Relaxed structures: CaScCuS3

In CaScCuS3, one Sc atom in 6 was replaced by Sr, Y or Pb. All runs used one cell of 36 atoms, in which the atoms and the lattice relaxed.

CaScCuS3 (Cmcm), relaxed in r2SCAN+rVV10:
{"group": "Cmcm", "cell": {"a": 3.728, "b": 12.402, "c": 9.689}, "sites": [["Ca", "4c", 0, 0.2473, 0.25], ["Cu", "4c", 0, 0.4745, 0.75], ["S", "4c", 0, 0.0831, 0.75], ["S", "8f", 0, 0.3629, 0.5637], ["Sc", "4a", 0, 0, 0]]}

CaScCuS3 (Cmcm), relaxed in HISS:
{"group": "Cmcm", "cell": {"a": 3.747, "b": 12.481, "c": 9.734}, "sites": [["Ca", "4c", 0, 0.2471, 0.25], ["Cu", "4c", 0, 0.4757, 0.75], ["S", "4c", 0, 0.084, 0.75], ["S", "8f", 0, 0.3649, 0.5625], ["Sc", "4a", 0, 0, 0]]}

CaScCuS3 (Cmcm), relaxed in HSE06:
{"group": "Cmcm", "cell": {"a": 3.748, "b": 12.496, "c": 9.743}, "sites": [["Ca", "4c", 0, 0.2462, 0.25], ["Cu", "4c", 0, 0.4758, 0.75], ["S", "4c", 0, 0.0847, 0.75], ["S", "8f", 0, 0.3645, 0.5627], ["Sc", "4a", 0, 0, 0]]}

Sr substituting for Sc in CaScCuS3 (Cmcm), 1 in 6, relaxed in r2SCAN:
{"group": "C2/m", "cell": {"a": 12.558, "b": 11.322, "c": 9.993, "beta": 93.59}, "sites": [["Ca", "4i", 0.2442, 0, 0.2693], ["Ca", "8j", 0.2471, 0.335, 0.276], ["Cu", "4i", 0.0226, 0.5, 0.2522], ["Cu", "8j", 0.0218, 0.1701, 0.256], ["S", "4i", 0.0848, 0, 0.7387], ["S", "4i", 0.1328, 0.5, 0.0805], ["S", "4i", 0.1336, 0.5, 0.4451], ["S", "8j", 0.0847, 0.335, 0.7514], ["S", "8j", 0.1345, 0.1677, 0.4459], ["S", "8j", 0.1402, 0.1841, 0.092], ["Sc", "2c", 0, 0, 0.5], ["Sc", "4g", 0, 0.3353, 0], ["Sc", "4h", 0, 0.3334, 0.5], ["Sr", "2a", 0, 0, 0]]}

Sr substituting for Sc in CaScCuS3 (Cmcm), 1 in 6, relaxed in PBEsol:
{"group": "C2/m", "cell": {"a": 12.37, "b": 11.197, "c": 9.845, "beta": 93.07}, "sites": [["Ca", "4i", 0.2439, 0, 0.2669], ["Ca", "8j", 0.2472, 0.3351, 0.2736], ["Cu", "4i", 0.0239, 0.5, 0.2522], ["Cu", "8j", 0.0227, 0.1701, 0.2562], ["S", "4i", 0.0845, 0, 0.7387], ["S", "4i", 0.1355, 0.5, 0.0776], ["S", "4i", 0.1355, 0.5, 0.4453], ["S", "8j", 0.0845, 0.335, 0.7518], ["S", "8j", 0.1366, 0.1677, 0.4458], ["S", "8j", 0.1423, 0.1837, 0.0888], ["Sc", "2c", 0, 0, 0.5], ["Sc", "4g", 0, 0.3354, 0], ["Sc", "4h", 0, 0.3334, 0.5], ["Sr", "2a", 0, 0, 0]]}

Sr substituting for Sc in CaScCuS3 (Cmcm), 1 in 6, relaxed in r2SCAN+rVV10:
{"group": "C2/m", "cell": {"a": 12.47, "b": 11.283, "c": 9.919, "beta": 92.9}, "sites": [["Ca", "4i", 0.2444, 0, 0.2653], ["Ca", "8j", 0.2475, 0.335, 0.2727], ["Cu", "4i", 0.024, 0.5, 0.2517], ["Cu", "8j", 0.023, 0.1699, 0.2553], ["S", "4i", 0.0845, 0, 0.7383], ["S", "4i", 0.1347, 0.5, 0.4443], ["S", "4i", 0.1348, 0.5, 0.077], ["S", "8j", 0.084, 0.3349, 0.7512], ["S", "8j", 0.1357, 0.1676, 0.4447], ["S", "8j", 0.142, 0.1836, 0.0882], ["Sc", "2c", 0, 0, 0.5], ["Sc", "4g", 0, 0.3351, 0], ["Sc", "4h", 0, 0.3334, 0.5], ["Sr", "2a", 0, 0, 0]]}

Sr substituting for Sc in CaScCuS3 (Cmcm), 1 in 6, relaxed in HSE06:
{"group": "C2/m", "cell": {"a": 12.611, "b": 11.327, "c": 10.015, "beta": 94.16}, "sites": [["Ca", "4i", 0.2433, 0, 0.2721], ["Ca", "8j", 0.2456, 0.3349, 0.2771], ["Cu", "4i", 0.0217, 0.5, 0.2523], ["Cu", "8j", 0.0203, 0.1696, 0.2553], ["S", "4i", 0.0863, 0, 0.7386], ["S", "4i", 0.1317, 0.5, 0.0803], ["S", "4i", 0.1333, 0.5, 0.4486], ["S", "8j", 0.0859, 0.3352, 0.7512], ["S", "8j", 0.1338, 0.1679, 0.4488], ["S", "8j", 0.1391, 0.1849, 0.0922], ["Sc", "2c", 0, 0, 0.5], ["Sc", "4g", 0, 0.3355, 0], ["Sc", "4h", 0, 0.3334, 0.5], ["Sr", "2a", 0, 0, 0]]}

Y substituting for Sc in CaScCuS3 (Cmcm), 1 in 6, relaxed in r2SCAN:
{"group": "C2/m", "cell": {"a": 12.52, "b": 11.275, "c": 9.866, "beta": 93.42}, "sites": [["Ca", "4i", 0.2479, 0, 0.2718], ["Ca", "8j", 0.2469, 0.3336, 0.2717], ["Cu", "4i", 0.0233, 0.5, 0.2517], ["Cu", "8j", 0.0232, 0.1679, 0.2536], ["S", "4i", 0.085, 0, 0.7478], ["S", "4i", 0.1345, 0.5, 0.0778], ["S", "4i", 0.1348, 0.5, 0.4454], ["S", "8j", 0.0843, 0.3338, 0.7534], ["S", "8j", 0.1351, 0.1669, 0.4461], ["S", "8j", 0.1379, 0.174, 0.0826], ["Sc", "2c", 0, 0, 0.5], ["Sc", "4g", 0, 0.3357, 0], ["Sc", "4h", 0, 0.3333, 0.5], ["Y", "2a", 0, 0, 0]]}

Y substituting for Sc in CaScCuS3 (Cmcm), 1 in 6, relaxed in PBEsol:
{"group": "C2/m", "cell": {"a": 12.351, "b": 11.15, "c": 9.724, "beta": 93.1}, "sites": [["Ca", "4i", 0.2474, 0, 0.2699], ["Ca", "8j", 0.2466, 0.3337, 0.2701], ["Cu", "4i", 0.024, 0.5, 0.2517], ["Cu", "8j", 0.0238, 0.1678, 0.2535], ["S", "4i", 0.0852, 0, 0.7475], ["S", "4i", 0.1366, 0.5, 0.4457], ["S", "4i", 0.1366, 0.5, 0.0757], ["S", "8j", 0.0844, 0.3338, 0.7538], ["S", "8j", 0.137, 0.1669, 0.4462], ["S", "8j", 0.14, 0.1739, 0.0803], ["Sc", "2c", 0, 0, 0.5], ["Sc", "4g", 0, 0.3356, 0], ["Sc", "4h", 0, 0.3334, 0.5], ["Y", "2a", 0, 0, 0]]}

Y substituting for Sc in CaScCuS3 (Cmcm), 1 in 6, relaxed in r2SCAN+rVV10:
{"group": "C2/m", "cell": {"a": 12.439, "b": 11.237, "c": 9.803, "beta": 92.95}, "sites": [["Ca", "4i", 0.2481, 0, 0.2694], ["Ca", "8j", 0.2472, 0.3336, 0.2693], ["Cu", "4i", 0.0246, 0.5, 0.2514], ["Cu", "8j", 0.0243, 0.1678, 0.2532], ["S", "4i", 0.0846, 0, 0.7472], ["S", "4i", 0.1359, 0.5, 0.4451], ["S", "4i", 0.1361, 0.5, 0.0752], ["S", "8j", 0.0837, 0.3338, 0.7532], ["S", "8j", 0.1362, 0.1669, 0.4455], ["S", "8j", 0.1395, 0.1738, 0.0799], ["Sc", "2c", 0, 0, 0.5], ["Sc", "4g", 0, 0.3356, 0], ["Sc", "4h", 0, 0.3334, 0.5], ["Y", "2a", 0, 0, 0]]}

Y substituting for Sc in CaScCuS3 (Cmcm), 1 in 6, relaxed in HISS:
{"group": "C2/m", "cell": {"a": 12.533, "b": 11.299, "c": 9.852, "beta": 93.5}, "sites": [["Ca", "4i", 0.2486, 0, 0.2718], ["Ca", "8j", 0.247, 0.3333, 0.2708], ["Cu", "4i", 0.023, 0.5, 0.2516], ["Cu", "8j", 0.0226, 0.1674, 0.253], ["S", "4i", 0.0858, 0, 0.7475], ["S", "4i", 0.1334, 0.5, 0.0757], ["S", "4i", 0.1341, 0.5, 0.4476], ["S", "8j", 0.0848, 0.3338, 0.753], ["S", "8j", 0.1343, 0.1669, 0.448], ["S", "8j", 0.1369, 0.1743, 0.0807], ["Sc", "2c", 0, 0, 0.5], ["Sc", "4g", 0, 0.3357, 0], ["Sc", "4h", 0, 0.3334, 0.5], ["Y", "2a", 0, 0, 0]]}

Y substituting for Sc in CaScCuS3 (Cmcm), 1 in 6, relaxed in HSE06:
{"group": "C2/m", "cell": {"a": 12.553, "b": 11.299, "c": 9.865, "beta": 93.71}, "sites": [["Ca", "4i", 0.2476, 0, 0.2729], ["Ca", "8j", 0.2462, 0.3335, 0.2722], ["Cu", "4i", 0.0226, 0.5, 0.2517], ["Cu", "8j", 0.0224, 0.1677, 0.2534], ["S", "4i", 0.0864, 0, 0.748], ["S", "4i", 0.1336, 0.5, 0.0768], ["S", "4i", 0.1344, 0.5, 0.4478], ["S", "8j", 0.0857, 0.3338, 0.7534], ["S", "8j", 0.1346, 0.1669, 0.4484], ["S", "8j", 0.1371, 0.1742, 0.0818], ["Sc", "2c", 0, 0, 0.5], ["Sc", "4g", 0, 0.3357, 0], ["Sc", "4h", 0, 0.3334, 0.5], ["Y", "2a", 0, 0, 0]]}

Pb substituting for Sc in CaScCuS3 (Cmcm), 1 in 6, relaxed in r2SCAN:
{"group": "C2/m", "cell": {"a": 12.564, "b": 11.324, "c": 9.979, "beta": 93.56}, "sites": [["Ca", "4i", 0.2436, 0, 0.2654], ["Ca", "8j", 0.2467, 0.3351, 0.2771], ["Cu", "4i", 0.0225, 0.5, 0.2526], ["Cu", "8j", 0.0213, 0.1696, 0.2538], ["Pb", "2a", 0, 0, 0], ["S", "4i", 0.0865, 0, 0.7371], ["S", "4i", 0.133, 0.5, 0.0807], ["S", "4i", 0.1335, 0.5, 0.4457], ["S", "8j", 0.0847, 0.3348, 0.7515], ["S", "8j", 0.1342, 0.1676, 0.4447], ["S", "8j", 0.1408, 0.1848, 0.0901], ["Sc", "2c", 0, 0, 0.5], ["Sc", "4g", 0, 0.3353, 0], ["Sc", "4h", 0, 0.3332, 0.5]]}

Pb substituting for Sc in CaScCuS3 (Cmcm), 1 in 6, relaxed in PBEsol:
{"group": "C2/m", "cell": {"a": 12.389, "b": 11.197, "c": 9.826, "beta": 92.92}, "sites": [["Ca", "4i", 0.2429, 0, 0.2617], ["Ca", "8j", 0.2467, 0.3352, 0.2745], ["Cu", "4i", 0.0238, 0.5, 0.2526], ["Cu", "8j", 0.0222, 0.1698, 0.2541], ["Pb", "2a", 0, 0, 0], ["S", "4i", 0.0865, 0, 0.7368], ["S", "4i", 0.1353, 0.5, 0.4455], ["S", "4i", 0.1356, 0.5, 0.0776], ["S", "8j", 0.0847, 0.335, 0.7517], ["S", "8j", 0.1363, 0.1675, 0.4441], ["S", "8j", 0.143, 0.1847, 0.0866], ["Sc", "2c", 0, 0, 0.5], ["Sc", "4g", 0, 0.3355, 0], ["Sc", "4h", 0, 0.3332, 0.5]]}

Pb substituting for Sc in CaScCuS3 (Cmcm), 1 in 6, relaxed in r2SCAN+rVV10:
{"group": "C2/m", "cell": {"a": 12.476, "b": 11.286, "c": 9.902, "beta": 92.85}, "sites": [["Ca", "4i", 0.2439, 0, 0.2606], ["Ca", "8j", 0.2472, 0.335, 0.2739], ["Cu", "4i", 0.024, 0.5, 0.252], ["Cu", "8j", 0.0226, 0.1695, 0.2531], ["Pb", "2a", 0, 0, 0], ["S", "4i", 0.0862, 0, 0.7367], ["S", "4i", 0.1346, 0.5, 0.4447], ["S", "4i", 0.1351, 0.5, 0.0771], ["S", "8j", 0.084, 0.3348, 0.7514], ["S", "8j", 0.1355, 0.1675, 0.4434], ["S", "8j", 0.1426, 0.1845, 0.0861], ["Sc", "2c", 0, 0, 0.5], ["Sc", "4g", 0, 0.3352, 0], ["Sc", "4h", 0, 0.3332, 0.5]]}
